Relaxed crystal structures

SnGeO4 (Cmmm), relaxed in B3LYP:
{"group": "Cmmm", "cell": {"a": 6.48, "b": 6.599, "c": 3.06}, "sites": [["Sn", "2a", 0, 0, 0], ["Ge", "2c", 0.5, 0, 0.5], ["O", "4h", 0.2077, 0, 0.5], ["O", "4i", 0, 0.3171, 0]]}

Sn11Ge12TeO48 (Cmmm), relaxed in B3LYP:
{"group": "Cmmm", "cell": {"a": 12.996, "b": 13.239, "c": 9.212}, "sites": [["Te", "2a", 0, 0, 0], ["Sn", "4k", 0, 0, 0.3355], ["Sn", "2b", 0.5, 0, 0], ["Sn", "4l", 0, 0.5, 0.3339], ["Sn", "4e", 0.25, 0.25, 0], ["Sn", "8m", 0.25, 0.25, 0.3337], ["Ge", "4h", 0.251, 0, 0.5], ["Ge", "8o", 0.2522, 0, 0.168], ["Ge", "4j", 0, 0.2491, 0.5], ["Ge", "8n", 0, 0.2525, 0.1678], ["O", "4h", 0.1044, 0, 0.5], ["O", "8o", 0.1068, 0, 0.1726], ["O", "4h", 0.3969, 0, 0.5], ["O", "8o", 0.3967, 0, 0.1671], ["O", "8q", 0.146, 0.2493, 0.5], ["O", "16r", 0.1463, 0.2504, 0.1669], ["O", "4i", 0, 0.1632, 0], ["O", "8n", 0, 0.1588, 0.3332], ["O", "4i", 0, 0.3437, 0], ["O", "8n", 0, 0.3417, 0.3336], ["O", "8p", 0.2499, 0.0913, 0], ["O", "16r", 0.2517, 0.0917, 0.3346]]}

Sn12Ge11TeO48 (Cmmm), relaxed in B3LYP:
{"group": "Cmmm", "cell": {"a": 13.057, "b": 13.245, "c": 9.258}, "sites": [["Te", "2a", 0, 0, 0], ["Ge", "4k", 0, 0, 0.3406], ["Ge", "2b", 0.5, 0, 0], ["Ge", "4l", 0, 0.5, 0.3357], ["Ge", "4e", 0.25, 0.25, 0], ["Ge", "8m", 0.25, 0.25, 0.3342], ["Sn", "4h", 0.2492, 0, 0.5], ["Sn", "8o", 0.2564, 0, 0.1692], ["Sn", "4j", 0, 0.2506, 0.5], ["Sn", "8n", 0, 0.2528, 0.169], ["O", "4g", 0.1597, 0, 0], ["O", "8o", 0.1491, 0, 0.3327], ["O", "4g", 0.3585, 0, 0], ["O", "8o", 0.3557, 0, 0.3363], ["O", "8p", 0.1024, 0.2458, 0], ["O", "16r", 0.1042, 0.2523, 0.3347], ["O", "4j", 0, 0.0912, 0.5], ["O", "8n", 0, 0.0957, 0.1881], ["O", "4j", 0, 0.4087, 0.5], ["O", "8n", 0, 0.409, 0.1681], ["O", "8q", 0.249, 0.1586, 0.5], ["O", "16r", 0.2519, 0.1588, 0.1666]]}

Sn12Ge12O47S (Amm2), relaxed in B3LYP:
{"group": "Amm2", "cell": {"a": 9.229, "b": 12.965, "c": 13.365}, "sites": [["S", "2a", 0, 0, 0.1508], ["Sn", "2a", 0, 0, 0.9748], ["Sn", "4c", 0.3333, 0, 0.0002], ["Sn", "2a", 0, 0, 0.4996], ["Sn", "4c", 0.3341, 0, 0.5021], ["Sn", "4d", 0, 0.2486, 0.2499], ["Sn", "8f", 0.3341, 0.2513, 0.2506], ["Ge", "4e", 0.5, 0.2495, 0], ["Ge", "8f", 0.1676, 0.2497, 0.9992], ["Ge", "2b", 0.5, 0, 0.2469], ["Ge", "4c", 0.1796, 0, 0.2601], ["Ge", "2b", 0.5, 0, 0.753], ["Ge", "4c", 0.1697, 0, 0.743], ["O", "4e", 0.5, 0.1028, 0.0003], ["O", "8f", 0.1687, 0.1038, 0.9906], ["O", "4e", 0.5, 0.1037, 0.5026], ["O", "8f", 0.1681, 0.104, 0.5003], ["O", "4e", 0.5, 0.147, 0.2503], ["O", "8f", 0.1708, 0.1485, 0.2585], ["O", "4e", 0.5, 0.1456, 0.7485], ["O", "8f", 0.1663, 0.1457, 0.7478], ["O", "4c", 0.3371, 0, 0.1605], ["O", "2a", 0, 0, 0.3466], ["O", "4c", 0.3388, 0, 0.3443], ["O", "2a", 0, 0, 0.6536], ["O", "4c", 0.3343, 0, 0.6579], ["O", "2a", 0, 0, 0.8286], ["O", "4c", 0.3343, 0, 0.8395], ["O", "4d", 0, 0.2479, 0.0912], ["O", "8f", 0.3324, 0.2479, 0.0915], ["O", "4d", 0, 0.2503, 0.4088], ["O", "8f", 0.3363, 0.2497, 0.4091]]}

Sn12Ge11OsO48 (Cmmm), relaxed in B3LYP:
{"group": "Cmmm", "cell": {"a": 12.993, "b": 13.2, "c": 9.219}, "sites": [["Os", "2a", 0, 0, 0], ["Ge", "4k", 0, 0, 0.3374], ["Ge", "2b", 0.5, 0, 0], ["Ge", "4l", 0, 0.5, 0.3338], ["Ge", "4e", 0.25, 0.25, 0], ["Ge", "8m", 0.25, 0.25, 0.3337], ["Sn", "4h", 0.2503, 0, 0.5], ["Sn", "8o", 0.2527, 0, 0.1681], ["Sn", "4j", 0, 0.2505, 0.5], ["Sn", "8n", 0, 0.2502, 0.1672], ["O", "4g", 0.1511, 0, 0], ["O", "8o", 0.1481, 0, 0.3336], ["O", "4g", 0.3551, 0, 0], ["O", "8o", 0.3551, 0, 0.3344], ["O", "8p", 0.1034, 0.2484, 0], ["O", "16r", 0.1039, 0.2505, 0.3337], ["O", "4j", 0, 0.0915, 0.5], ["O", "8n", 0, 0.0919, 0.1762], ["O", "4j", 0, 0.4086, 0.5], ["O", "8n", 0, 0.4085, 0.1667], ["O", "8q", 0.2501, 0.1586, 0.5], ["O", "16r", 0.2507, 0.1586, 0.1666]]}

PtSn12Ge11O48 (Cmmm), relaxed in B3LYP:
{"group": "Cmmm", "cell": {"a": 12.991, "b": 13.215, "c": 9.211}, "sites": [["Pt", "2a", 0, 0, 0], ["Ge", "4k", 0, 0, 0.337], ["Ge", "2b", 0.5, 0, 0], ["Ge", "4l", 0, 0.5, 0.3339], ["Ge", "4e", 0.25, 0.25, 0], ["Ge", "8m", 0.25, 0.25, 0.3335], ["Sn", "4h", 0.2502, 0, 0.5], ["Sn", "8o", 0.2522, 0, 0.168], ["Sn", "4j", 0, 0.2504, 0.5], ["Sn", "8n", 0, 0.2508, 0.1671], ["O", "4g", 0.1526, 0, 0], ["O", "8o", 0.1476, 0, 0.3338], ["O", "4g", 0.3553, 0, 0], ["O", "8o", 0.3548, 0, 0.3343], ["O", "8p", 0.1033, 0.2482, 0], ["O", "16r", 0.1038, 0.2501, 0.3337], ["O", "4j", 0, 0.0914, 0.5], ["O", "8n", 0, 0.0924, 0.1761], ["O", "4j", 0, 0.4086, 0.5], ["O", "8n", 0, 0.4086, 0.1669], ["O", "8q", 0.2503, 0.1587, 0.5], ["O", "16r", 0.2511, 0.1587, 0.1669]]}

Sn12Ge11TeO48 (P-1), relaxed in B3LYP:
{"group": "P-1", "cell": {"a": 7.221, "b": 7.304, "c": 18.503, "alpha": 114.96, "beta": 64.75, "gamma": 100.36}, "sites": [["Te", "1a", 0, 0, 0], ["Ge", "2i", -0.0049, 0.0018, 0.1743], ["Ge", "2i", -0.0042, 0.0006, 0.3375], ["Ge", "1b", 0, 0, 0.5], ["Ge", "1e", 0.5, 0.5, 0], ["Ge", "2i", 0.5001, 0.4986, 0.1676], ["Ge", "2i", 0.5, 0.5, 0.3343], ["Ge", "1h", 0.5, 0.5, 0.5], ["Sn", "1d", 0.5, 0, 0], ["Sn", "2i", 0.484, -0.0008, 0.1717], ["Sn", "2i", 0.4989, -0.0004, 0.3347], ["Sn", "1f", 0.5, 0, 0.5], ["Sn", "1c", 0, 0.5, 0], ["Sn", "2i", -0.0006, 0.5039, 0.1694], ["Sn", "2i", -0.0003, 0.5001, 0.3344], ["Sn", "1g", 0, 0.5, 0.5], ["O", "2i", 0.3162, 0.001, 0.9451], ["O", "2i", 0.286, -0.0001, 0.1201], ["O", "2i", 0.2864, -0.0011, 0.2884], ["O", "2i", 0.2926, -0.0007, 0.4514], ["O", "2i", 0.2941, 0.0005, 0.6166], ["O", "2i", 0.2999, 0.0007, 0.782], ["O", "2i", 0.7938, 0.5135, 0.9521], ["O", "2i", 0.794, 0.4852, 0.1164], ["O", "2i", 0.7918, 0.504, 0.2871], ["O", "2i", 0.7928, 0.5006, 0.4518], ["O", "2i", 0.7929, 0.4996, 0.6172], ["O", "2i", 0.7918, 0.497, 0.7825], ["O", "2i", -0.003, 0.1905, 0.1274], ["O", "2i", -0.0031, 0.1827, 0.2851], ["O", "2i", -0.0019, 0.183, 0.4486], ["O", "2i", 0.0021, 0.1825, 0.6118], ["O", "2i", 0.0028, 0.1821, 0.7762], ["O", "2i", 0.0032, 0.1907, 0.936], ["O", "2i", 0.4977, 0.681, 0.1152], ["O", "2i", 0.5028, 0.6817, 0.2806], ["O", "2i", 0.499, 0.6828, 0.4478], ["O", "2i", 0.5002, 0.6826, 0.613], ["O", "2i", 0.5031, 0.6834, 0.7783], ["O", "2i", 0.4968, 0.6834, 0.9478]]}

Sn12Ge11TeO48 (P2/m), relaxed in B3LYP:
{"group": "P2/m", "cell": {"a": 7.221, "b": 13.248, "c": 9.255, "beta": 115.28}, "sites": [["Te", "1a", 0, 0, 0], ["Ge", "2m", 0.0004, 0, 0.34], ["Ge", "1b", 0, 0.5, 0], ["Ge", "2n", 0.0001, 0.5, 0.3345], ["Ge", "2l", 0.5, 0.2509, 0.5], ["Ge", "4o", 0.4999, 0.2503, 0.1671], ["Sn", "1d", 0.5, 0, 0], ["Sn", "2m", 0.5149, 0, 0.3407], ["Sn", "1e", 0.5, 0.5, 0], ["Sn", "2n", 0.4996, 0.5, 0.3331], ["Sn", "2k", 0, 0.2508, 0.5], ["Sn", "4o", 0.0001, 0.253, 0.1688], ["O", "2m", 0.3159, 0, 0.1091], ["O", "2m", 0.2935, 0, 0.4275], ["O", "2m", 0.2879, 0, 0.7631], ["O", "2n", 0.2923, 0.5, 0.0971], ["O", "2n", 0.2926, 0.5, 0.4311], ["O", "2n", 0.2925, 0.5, 0.7643], ["O", "4o", 0.7915, 0.2535, 0.2652], ["O", "4o", 0.7918, 0.2537, 0.5959], ["O", "4o", 0.7949, 0.2467, 0.9317], ["O", "4o", -0.0001, 0.0965, 0.1872], ["O", "2k", 0, 0.0917, 0.5], ["O", "4o", 0.0001, 0.4094, 0.1662], ["O", "2k", 0, 0.4092, 0.5], ["O", "2j", 0.5, 0.1591, 0], ["O", "4o", 0.502, 0.1595, 0.3351], ["O", "2j", 0.5, 0.3415, 0], ["O", "4o", 0.4959, 0.3421, 0.3311]]}

Sn12Ge11SeO48 (P2/m), relaxed in B3LYP:
{"group": "P2/m", "cell": {"a": 7.191, "b": 13.224, "c": 9.221, "beta": 115.3}, "sites": [["Se", "1a", 0, 0, 0], ["Ge", "2m", 0.0001, 0, 0.3372], ["Ge", "1b", 0, 0.5, 0], ["Ge", "2n", 0, 0.5, 0.3339], ["Ge", "2l", 0.5, 0.2505, 0.5], ["Ge", "4o", 0.4998, 0.2501, 0.1668], ["Sn", "1d", 0.5, 0, 0], ["Sn", "2m", 0.5065, 0, 0.3368], ["Sn", "1e", 0.5, 0.5, 0], ["Sn", "2n", 0.4998, 0.5, 0.3332], ["Sn", "2k", 0, 0.2504, 0.5], ["Sn", "4o", 0, 0.2516, 0.1676], ["O", "2m", 0.3031, 0, 0.1026], ["O", "2m", 0.2931, 0, 0.4296], ["O", "2m", 0.291, 0, 0.7636], ["O", "2n", 0.2922, 0.5, 0.0972], ["O", "2n", 0.2924, 0.5, 0.4309], ["O", "2n", 0.2924, 0.5, 0.7642], ["O", "4o", 0.7919, 0.2516, 0.2646], ["O", "4o", 0.7921, 0.2518, 0.5967], ["O", "4o", 0.7937, 0.2482, 0.9313], ["O", "4o", -0.0003, 0.0938, 0.1783], ["O", "2k", 0, 0.0916, 0.5], ["O", "4o", 0.0001, 0.409, 0.1664], ["O", "2k", 0, 0.4089, 0.5], ["O", "2j", 0.5, 0.1588, 0], ["O", "4o", 0.5007, 0.1591, 0.3341], ["O", "2j", 0.5, 0.3415, 0], ["O", "4o", 0.4979, 0.3418, 0.3322]]}

Sn12Ge11TeO48 (P1), relaxed in B3LYP:
{"group": "P1", "cell": {"a": 7.285, "b": 9.029, "c": 13.13, "alpha": 89.92, "beta": 89.91, "gamma": 67.99}, "sites": [["Sn", "1a", 0, 0, 0], ["Sn", "1a", 0.0013, 0.4999, 0.2551], ["Sn", "1a", 0.0039, 0.5045, 0.7479], ["Sn", "1a", 0.1698, 0.3446, 0.0014], ["Sn", "1a", 0.1742, 0.8422, 0.2485], ["Sn", "1a", 0.4942, 0.0006, 0.0015], ["Sn", "1a", 0.5053, 0.015, 0.5014], ["Sn", "1a", 0.6634, 0.3462, 0.0059], ["Sn", "1a", 0.6664, 0.8407, 0.2515], ["Sn", "1a", 0.6674, 0.8393, 0.7519], ["Sn", "1a", 0.8297, 0.1751, 0.7501], ["Sn", "1a", 0.997, 0.0096, 0.5005], ["Ge", "1a", 0.1607, 0.3357, 0.5013], ["Ge", "1a", 0.1779, 0.8397, 0.7524], ["Ge", "1a", 0.3267, 0.1747, 0.2537], ["Ge", "1a", 0.3305, 0.174, 0.7497], ["Ge", "1a", 0.3345, 0.6709, 0.9973], ["Ge", "1a", 0.4932, 0.5063, 0.7541], ["Ge", "1a", 0.4976, 0.4982, 0.2497], ["Ge", "1a", 0.6679, 0.3363, 0.4966], ["Ge", "1a", 0.8244, 0.1778, 0.2508], ["Ge", "1a", 0.8352, 0.6722, 0.0013], ["Ge", "1a", 0.8362, 0.6593, 0.5014], ["Te", "1a", 0.3482, 0.6626, 0.5058], ["O", "1a", 0.1102, 0.5518, 0.5029], ["O", "1a", 0.1171, 0.0868, 0.2505], ["O", "1a", 0.1235, 0.5839, 0.9992], ["O", "1a", 0.1428, 0.0658, 0.754], ["O", "1a", 0.1689, 0.3249, 0.6513], ["O", "1a", 0.1709, 0.328, 0.8434], ["O", "1a", 0.1711, 0.8532, 0.6094], ["O", "1a", 0.174, 0.3262, 0.3526], ["O", "1a", 0.1755, 0.8523, 0.4019], ["O", "1a", 0.1779, 0.3299, 0.1591], ["O", "1a", 0.185, 0.8293, 0.8997], ["O", "1a", 0.1864, 0.8272, 0.0923], ["O", "1a", 0.1962, 0.1101, 0.0005], ["O", "1a", 0.1987, 0.1214, 0.503], ["O", "1a", 0.215, 0.6111, 0.745], ["O", "1a", 0.2199, 0.5983, 0.2585], ["O", "1a", 0.4542, 0.2545, 0.5004], ["O", "1a", 0.4599, 0.7307, 0.7486], ["O", "1a", 0.4666, 0.2354, 0.0024], ["O", "1a", 0.4771, 0.7178, 0.2539], ["O", "1a", 0.4781, 0.0138, 0.1588], ["O", "1a", 0.4794, 0.5166, 0.0998], ["O", "1a", 0.4833, 0.0162, 0.3459], ["O", "1a", 0.4827, 0.5148, 0.9032], ["O", "1a", 0.4937, 0.0186, 0.8447], ["O", "1a", 0.4978, 0.0205, 0.6572], ["O", "1a", 0.518, 0.286, 0.7539], ["O", "1a", 0.5203, 0.4916, 0.4014], ["O", "1a", 0.5234, 0.4899, 0.6014], ["O", "1a", 0.5331, 0.2754, 0.2487], ["O", "1a", 0.5462, 0.7595, 0.0007], ["O", "1a", 0.555, 0.7647, 0.5022], ["O", "1a", 0.7742, 0.4155, 0.7573], ["O", "1a", 0.7811, 0.3997, 0.2457], ["O", "1a", 0.7984, 0.8896, 0.0024], ["O", "1a", 0.8063, 0.8869, 0.5004], ["O", "1a", 0.812, 0.1809, 0.593], ["O", "1a", 0.8153, 0.1799, 0.3995], ["O", "1a", 0.829, 0.1746, 0.9057], ["O", "1a", 0.8314, 0.1709, 0.1053], ["O", "1a", 0.8326, 0.6709, 0.6471], ["O", "1a", 0.837, 0.6715, 0.3553], ["O", "1a", 0.8378, 0.6718, 0.854], ["O", "1a", 0.8434, 0.6735, 0.1501], ["O", "1a", 0.8664, 0.4328, 0.4995], ["O", "1a", 0.8656, 0.9555, 0.2506], ["O", "1a", 0.8671, 0.4563, 0.0036], ["O", "1a", 0.8919, 0.9323, 0.7541]]}
